Relaxed structures from a DFT study of interstitial F in amorphous In-Ga-Zn oxide (In:Ga:Zn = 2:3:1)

They can include metastable forms and reference structures, such as a clean host or a free molecule. Learned potentials proposed many of the starting structures, and made any amorphous part.

A periodic cell (FGa36In24O102Zn12, charge -1), relaxed in r2SCAN:
175
Lattice="13.0269 0 0 0 13.0269 0 0 0 13.0269" pbc="T T T"
O 0.772 0.567 0.057
O 6.486 6.306 0.108
Ga 9.542 8.805 0.149
Ga 3.846 9.762 0.146
Ga 9.88 0.055 0.419
O 11.256 9.626 0.385
O 3.184 8.034 0.519
O 5.518 10.668 0.569
O 3.265 0.228 0.774
Ga 1.926 11.955 0.799
O 8.436 12.053 0.899
In 4.312 3.976 1.092
Ga 4.836 12.37 1.134
O 5.993 2.601 1.183
Zn 6.768 9.207 1.237
In 10.02 3.299 1.263
O 0.561 6.369 1.326
O 12.089 2.881 1.44
O 2.424 3.154 1.357
Ga 12.613 4.751 1.397
O 3.333 10.925 1.813
In 12.715 0.822 1.948
Ga 6.585 6.23 1.945
O 9.307 8.156 1.87
O 0.433 11.728 1.867
O 10.694 0.423 2.047
O 10.828 5.12 2.179
Zn 3.833 7.432 2.204
In 12.345 10.008 2.18
O 5.853 7.905 2.381
O 6.096 12.999 2.447
O 8.162 5.54 2.516
O 5.336 5.009 2.635
Ga 7.623 11.888 2.554
Ga 6.705 1.777 2.65
O 8.568 2.448 2.678
Ga 9.733 6.546 2.76
Ga 1.724 3.052 3.036
O 2.885 5.951 2.977
O 0.888 8.977 3.003
O 7.423 10.077 3
O 0.499 4.421 3.2
O 1.116 1.351 3.349
In 1.021 6.861 3.349
O 10.708 10.181 3.44
Ga 9.072 9.3 3.639
In 2.576 10.271 3.614
O 3.594 8.462 3.842
In 9.923 1.073 3.978
Ga 4.063 5.019 4.011
O 12.092 6.628 3.99
Zn 5.556 9.236 4.009
O 8.387 12.711 3.959
In 7.967 4.039 4.069
F 12.134 12.682 4.14
O 6.211 2.716 4.158
O 3.197 3.376 4.201
In 11.774 4.536 4.313
O 9.486 7.6 4.313
O 4.61 10.836 4.604
O 11.304 2.449 4.66
O 9.784 4.794 4.902
O 1.461 11.224 5.007
Zn 11.441 7.978 5.085
Zn 11.109 11.121 5.1
In 0.947 0.207 5.17
O 3.28 0.452 5.228
O 7.162 5.454 5.317
O 8.577 2.224 5.515
O 1.6 7.105 5.505
O 8.774 10.094 5.473
Ga 3.158 2.212 5.64
O 4.324 5.882 5.611
Ga 3.39 7.72 5.561
Ga 4.632 12.329 5.613
Zn 9.011 6.325 5.935
O 5.304 8.272 5.866
O 10.178 12.641 5.918
O 6.244 0.116 5.986
O 11.991 9.622 6.032
In 8.104 12.105 5.997
O 1.365 2.082 6.114
In 6.6 2.164 6.167
Ga 6.208 6.641 6.285
In 10.207 3.154 6.403
O 12.151 4.381 6.595
O 2.937 9.23 6.627
O 10.71 7.16 6.733
In 0.981 10.183 6.732
O 4.523 2.696 6.822
Ga 7.971 9.259 6.948
O 12.936 12.48 6.897
O 1.977 4.57 7.012
O 7.758 7.492 6.951
Ga 0.578 3.371 7.136
Ga 4.726 9.722 7.084
O 6.546 10.415 7.106
Ga 1.449 6.336 7.161
Ga 11.268 0.068 7.344
O 4.32 11.623 7.407
In 4.022 4.834 7.568
O 9.42 4.663 7.714
O 10.969 1.799 7.806
O 5.867 5.768 7.905
In 11.005 8.875 7.877
O 3.092 6.751 7.957
O 8.139 12.598 8.134
O 7.051 2.762 8.153
In 11.259 5.738 8.165
O 0.183 6.747 8.385
O 9.142 9.635 8.361
O 1.609 11.189 8.523
Zn 6.208 11.859 8.473
Ga 4.538 1.957 8.643
O 12.827 9.466 8.616
O 2.908 0.971 8.666
O 4.821 8.948 8.825
O 11.139 11.932 8.825
Ga 3.179 12.147 8.767
O 0.418 2.901 8.892
Ga 8.184 4.038 8.9
O 5.59 0.597 9.167
Ga 12.926 11.552 9.199
O 4.13 3.612 9.277
Ga 3.579 7.715 9.425
Zn 11.128 2.6 9.539
O 10.717 7.397 9.527
In 7.601 1.143 9.573
Ga 1.464 1.592 9.626
Ga 6.353 6.39 9.556
In 9.202 11.401 9.593
Ga 0.365 8.043 9.734
O 9.165 2.714 9.898
O 11.483 4.676 9.945
O 0.422 0.153 10.105
O 7.168 7.952 10.101
O 7.606 5.213 10.2
Zn 9.097 8.295 10.232
O 2.132 8.587 10.187
O 6.792 10.883 10.174
Ga 5.912 9.312 10.323
O 4.621 6.421 10.352
O 3.505 11.425 10.371
Ga 2.048 10.415 10.775
O 1.662 5.437 10.925
O 0.109 10.694 10.907
In 0.166 3.907 11.017
O 10.06 9.992 10.953
O 8.516 12.811 10.982
In 3.418 4.328 11.062
O 1.861 2.567 11.162
O 11.892 2.201 11.254
O 7.001 2.386 11.273
In 11.249 6.307 11.392
O 12.941 7.602 11.451
Ga 12.566 0.591 11.707
Ga 8.732 2.846 11.702
O 4.777 8.896 11.696
Ga 11.553 10.573 11.854
Zn 8.062 5.861 12.138
O 9.519 7.271 12.072
In 7.211 11.567 12.185
O 4.251 2.788 12.273
Zn 4.825 7.014 12.345
O 11.253 12.4 12.318
Ga 5.805 1.834 12.508
O 9.157 4.354 12.626
O 12.268 4.931 12.589
In 1.606 6.717 12.626
O 2.241 10.55 12.599
O 5.802 0.039 12.655
O 3.628 5.495 12.839
O 7.911 9.565 12.787
Zn 2.458 1.787 12.926
O 9.426 1.745 12.973

A periodic cell (FGa36In24O102Zn12, charge -1), relaxed in HSE06:
175
Lattice="13.0269 0 0 0 13.0269 0 0 0 13.0269" pbc="T T T"
O 0.764 0.584 0.07
O 6.503 6.335 0.122
Ga 9.547 8.788 0.171
Ga 3.864 9.737 0.171
Ga 9.884 0.071 0.426
O 11.251 9.628 0.394
O 3.202 8.002 0.52
O 5.515 10.66 0.586
O 3.271 0.194 0.767
Ga 1.941 11.928 0.832
O 8.438 12.073 0.886
In 4.322 3.96 1.079
Ga 4.855 12.366 1.126
O 5.988 2.593 1.175
In 10.003 3.308 1.264
O 0.566 6.35 1.328
Zn 6.792 9.225 1.254
O 12.059 2.89 1.434
O 2.452 3.143 1.367
Ga 12.585 4.754 1.402
O 3.331 10.903 1.834
O 0.411 11.722 1.829
In 12.704 0.832 1.934
O 9.314 8.151 1.883
O 10.688 0.448 2.047
Ga 6.577 6.234 1.955
O 10.812 5.131 2.189
Zn 3.84 7.417 2.219
In 12.35 10.008 2.185
O 5.863 7.914 2.397
O 6.107 13.012 2.433
O 8.144 5.546 2.543
Ga 7.635 11.906 2.545
O 5.3 5.028 2.616
Ga 6.704 1.793 2.653
O 8.56 2.47 2.678
Ga 9.712 6.546 2.772
Ga 1.727 3.06 3.031
O 2.864 5.957 2.999
O 0.884 8.969 2.997
O 7.466 10.1 2.988
O 0.479 4.4 3.189
O 1.113 1.358 3.319
In 1.015 6.862 3.349
O 10.744 10.168 3.475
In 2.589 10.246 3.621
Ga 9.091 9.324 3.664
O 3.593 8.45 3.856
O 8.381 12.74 3.95
In 9.911 1.095 3.971
Ga 4.047 5.019 4.014
O 12.119 6.611 4.023
Zn 5.546 9.219 4.028
In 7.975 4.043 4.095
F 12.143 12.696 4.074
O 6.222 2.723 4.167
O 3.192 3.376 4.203
In 11.775 4.538 4.322
O 9.504 7.615 4.316
O 4.619 10.829 4.614
O 11.279 2.465 4.657
O 9.79 4.806 4.909
O 1.469 11.233 4.962
In 0.963 0.221 5.117
Zn 11.446 7.973 5.095
Zn 11.199 11.167 5.109
O 3.296 0.455 5.222
O 7.17 5.478 5.312
O 8.57 2.259 5.511
O 1.609 7.088 5.513
O 8.731 10.102 5.476
Ga 3.167 2.211 5.638
O 4.324 5.868 5.614
Ga 3.385 7.713 5.576
Ga 4.636 12.323 5.617
Zn 9.011 6.347 5.932
O 5.288 8.261 5.885
O 10.168 12.652 5.899
O 6.254 0.109 5.977
In 8.116 12.11 5.982
O 1.376 2.084 6.099
O 12.014 9.616 6.052
In 6.603 2.148 6.169
Ga 6.208 6.641 6.292
In 10.207 3.163 6.402
O 12.161 4.373 6.598
O 2.922 9.239 6.62
O 10.716 7.165 6.749
In 0.974 10.212 6.685
O 12.877 12.485 6.73
O 4.525 2.687 6.828
O 7.751 7.506 6.949
O 1.982 4.566 7.044
Ga 7.959 9.271 6.963
Ga 0.587 3.36 7.137
Ga 4.711 9.721 7.093
O 6.524 10.405 7.13
Ga 1.454 6.329 7.167
Ga 11.275 0.087 7.312
O 4.303 11.626 7.409
In 4.023 4.836 7.576
O 9.446 4.654 7.73
O 10.952 1.802 7.796
O 5.86 5.77 7.905
In 11.014 8.867 7.888
O 3.093 6.75 7.96
O 7.089 2.759 8.136
O 8.139 12.591 8.121
In 11.271 5.738 8.165
O 9.16 9.647 8.349
O 0.186 6.755 8.38
O 1.53 11.262 8.409
Zn 6.206 11.858 8.485
Ga 4.514 1.949 8.643
O 2.894 0.969 8.682
O 12.806 9.473 8.659
Ga 3.117 12.136 8.731
O 4.806 8.958 8.835
O 11.167 11.949 8.793
O 0.41 2.876 8.883
Ga 8.199 4.035 8.904
O 5.602 0.615 9.146
Ga 12.913 11.503 9.242
O 4.126 3.61 9.278
Ga 3.579 7.716 9.424
Zn 11.127 2.607 9.53
O 10.724 7.394 9.531
In 7.603 1.147 9.557
Ga 1.444 1.577 9.637
Ga 6.356 6.392 9.552
In 9.233 11.422 9.56
Ga 0.364 8.038 9.736
O 9.163 2.715 9.91
O 11.505 4.689 9.945
O 0.415 0.132 10.119
O 7.172 7.955 10.091
O 7.604 5.212 10.191
Zn 9.109 8.313 10.241
O 2.127 8.59 10.174
O 6.766 10.88 10.193
O 4.63 6.437 10.345
Ga 5.908 9.303 10.327
O 3.409 11.427 10.338
Ga 2.035 10.38 10.838
O 10.08 10.022 10.921
O 0.115 10.684 10.948
O 8.514 12.803 10.943
In 0.154 3.898 11.032
O 1.66 5.404 10.961
In 3.4 4.286 11.066
O 11.904 2.195 11.238
O 1.848 2.559 11.164
O 7.001 2.364 11.271
In 11.27 6.319 11.385
O 12.967 7.581 11.453
Ga 12.572 0.593 11.714
Ga 8.72 2.84 11.707
O 4.78 8.896 11.705
Ga 11.538 10.586 11.875
Zn 8.067 5.867 12.136
O 9.541 7.275 12.071
In 7.235 11.569 12.17
O 4.247 2.758 12.269
Zn 4.832 6.998 12.335
O 11.252 12.411 12.326
Ga 5.805 1.817 12.503
O 5.817 0.024 12.649
O 9.12 4.341 12.646
O 12.25 4.934 12.59
In 1.613 6.684 12.642
O 2.261 10.524 12.636
O 3.649 5.462 12.82
O 7.939 9.579 12.796
Zn 2.456 1.77 12.94
O 9.432 1.752 12.971
